Relaxed structures: Fm-3m Pt(100) on P4/nmm HfSiS(001)

8 cells of Pt(100) on 5 of HfSiS(001), with [010] along [120]; the film is strained by −0.1% and −0.1% in the plane and +0.3% along its normal. The learned potential PET-MAD placed the film on the substrate, for up to three pairs of terminations. DFT then relaxed up to 6 Å on each side of the interface, with the rest of the substrate held and the rest of the film rigid, and the same atoms of each slab alone.

The interface (Hf20Pt48S20Si20), relaxed in r2SCAN+rVV10:
108
Lattice="3.5148 7.0297 0 -7.0297 3.5148 0 0 0 40.32" pbc="T T F"
S -5.273 3.517 7.233
S -1.758 3.517 7.233
S 1.757 3.517 7.233
S -1.758 7.032 7.233
S 1.757 7.032 7.233
Hf -3.515 1.759 8.208
Hf 0 1.759 8.208
Hf -3.515 5.274 8.208
Hf 0 5.274 8.208
Hf -3.515 8.789 8.208
Si -0.003 0.001 10.32
Si -1.759 1.758 10.32
Si -3.518 3.516 10.32
Si -0.003 3.516 10.32
Si -5.274 5.273 10.32
Si -1.759 5.273 10.32
Si 1.756 5.273 10.32
Si -3.518 7.031 10.32
Si -0.003 7.031 10.32
Si -1.759 8.788 10.32
Hf -5.272 3.515 12.444
Hf -1.757 3.515 12.444
Hf 1.757 3.515 12.444
Hf -1.757 7.03 12.444
Hf 1.757 7.03 12.444
S -3.515 1.757 13.333
S 0 1.757 13.333
S -3.515 5.272 13.333
S 0 5.272 13.333
S -3.515 8.787 13.333
S -5.272 3.515 15.266
S -1.757 3.515 15.266
S 1.757 3.515 15.266
S -1.757 7.03 15.266
S 1.757 7.03 15.266
Hf -3.515 1.757 16.155
Hf 0 1.757 16.155
Hf -3.515 5.272 16.155
Hf 0 5.272 16.155
Hf -3.515 8.787 16.155
Si -1.75 1.761 18.304
Si -7.026 3.517 18.308
Si -3.508 3.519 18.294
Si 0.003 3.517 18.326
Si -5.272 5.275 18.315
Si -1.751 5.27 18.306
Si 1.759 5.274 18.323
Si -3.513 7.03 18.312
Si 0.004 7.03 18.3
Si -1.757 8.794 18.292
Hf -5.27 3.531 20.457
Hf -1.735 3.518 20.473
Hf 1.754 3.522 20.521
Hf -1.759 7.031 20.456
Hf 1.764 7.027 20.475
S -3.505 1.772 21.2
S -3.524 5.243 21.265
S -3.45 8.748 21.287
S -0.029 1.744 21.373
S 0.006 5.367 21.378
Pt -0.686 2.884 23.311
Pt -6.812 3.703 23.283
Pt -4.224 4.585 23.316
Pt -1.541 5.471 23.255
Pt 1.147 6.337 23.279
Pt -2.468 8.072 23.253
Pt -3.284 1.96 23.405
Pt -5.093 7.209 23.363
Pt -1.573 1.044 25.317
Pt -5.068 2.859 25.307
Pt -2.408 3.7 25.321
Pt 0.196 4.603 25.323
Pt -5.95 5.463 25.326
Pt -3.285 6.337 25.304
Pt -0.715 7.239 25.29
Pt -4.176 8.994 25.316
Pt -3.324 1.948 27.263
Pt -0.677 2.818 27.269
Pt -6.824 3.718 27.266
Pt -4.17 4.596 27.269
Pt -1.547 5.472 27.265
Pt 1.069 6.348 27.268
Pt -5.066 7.225 27.256
Pt -2.44 8.117 27.268
Pt -1.554 1.076 29.209
Pt -5.069 2.833 29.209
Pt -2.433 3.712 29.209
Pt 0.203 4.591 29.209
Pt -5.948 5.47 29.209
Pt -3.312 6.348 29.209
Pt -0.675 7.227 29.209
Pt -4.19 8.984 29.209
Pt -3.311 1.954 31.174
Pt -0.675 2.833 31.174
Pt -6.826 3.711 31.174
Pt -4.19 4.59 31.174
Pt -1.554 5.469 31.174
Pt 1.082 6.348 31.174
Pt -5.069 7.226 31.174
Pt -2.433 8.105 31.174
Pt -1.555 1.077 33.091
Pt -5.07 2.835 33.091
Pt -2.434 3.713 33.091
Pt 0.202 4.592 33.091
Pt -5.948 5.471 33.091
Pt -3.312 6.349 33.091
Pt -0.676 7.228 33.091
Pt -4.191 8.986 33.091

The strained slab of Fm-3m Pt(100) alone (Pt48), relaxed in r2SCAN+rVV10:
48
Lattice="3.5148 7.0297 0 -7.0297 3.5148 0 0 0 23.04" pbc="T T F"
Pt -3.291 1.964 6.701
Pt -0.655 2.843 6.701
Pt -6.806 3.721 6.701
Pt -4.17 4.6 6.701
Pt -1.534 5.479 6.701
Pt 1.102 6.358 6.701
Pt -5.049 7.236 6.701
Pt -2.412 8.115 6.701
Pt -1.534 1.085 8.6
Pt -5.048 2.842 8.6
Pt -2.412 3.721 8.6
Pt 0.224 4.599 8.6
Pt -5.927 5.478 8.6
Pt -3.291 6.357 8.6
Pt -0.655 7.236 8.6
Pt -4.17 8.993 8.6
Pt -3.291 1.963 10.545
Pt -0.654 2.841 10.545
Pt -6.805 3.72 10.545
Pt -4.169 4.599 10.545
Pt -1.533 5.478 10.545
Pt 1.103 6.356 10.545
Pt -5.048 7.235 10.545
Pt -2.412 8.114 10.545
Pt -1.533 1.083 12.499
Pt -5.048 2.841 12.499
Pt -2.412 3.72 12.499
Pt 0.225 4.598 12.499
Pt -5.926 5.477 12.499
Pt -3.29 6.356 12.499
Pt -0.654 7.234 12.499
Pt -4.169 8.992 12.499
Pt -3.29 1.961 14.465
Pt -0.654 2.84 14.465
Pt -6.805 3.719 14.465
Pt -4.169 4.598 14.465
Pt -1.532 5.476 14.465
Pt 1.104 6.355 14.465
Pt -5.047 7.234 14.465
Pt -2.411 8.112 14.465
Pt -1.534 1.085 16.382
Pt -5.048 2.842 16.382
Pt -2.412 3.721 16.382
Pt 0.224 4.599 16.382
Pt -5.927 5.478 16.382
Pt -3.291 6.357 16.382
Pt -0.655 7.236 16.382
Pt -4.17 8.993 16.382
